Relaxed crystal structures

TbNiGa (Pnma), relaxed in r2SCAN:
{"group": "Pnma", "cell": {"a": 6.872, "b": 4.297, "c": 7.223}, "sites": [["Tb", "4c", 0.0205, 0.25, 0.1959], ["Ni", "4c", 0.2951, 0.25, 0.9079], ["Ga", "4c", 0.1764, 0.25, 0.5803]]}

YCoGa (Pnma), no spin, relaxed in r2SCAN:
{"group": "Pnma", "cell": {"a": 7.045, "b": 4.394, "c": 6.78}, "sites": [["Y", "4c", 0.0236, 0.25, 0.1951], ["Co", "4c", 0.3513, 0.25, 0.9362], ["Ga", "4c", 0.1942, 0.25, 0.6086]]}

TbNiSi (Pnma), relaxed in r2SCAN:
{"group": "Pnma", "cell": {"a": 6.905, "b": 4.155, "c": 7.11}, "sites": [["Tb", "4c", 0.0109, 0.25, 0.2002], ["Ni", "4c", 0.3159, 0.25, 0.9181], ["Si", "4c", 0.1898, 0.25, 0.5887]]}

TbCoGa (Pnma), relaxed in r2SCAN:
{"group": "Pnma", "cell": {"a": 6.743, "b": 4.135, "c": 7.595}, "sites": [["Tb", "4c", 0.024, 0.25, 0.1852], ["Co", "4c", 0.2749, 0.25, 0.8797], ["Ga", "4c", 0.1551, 0.25, 0.562]]}
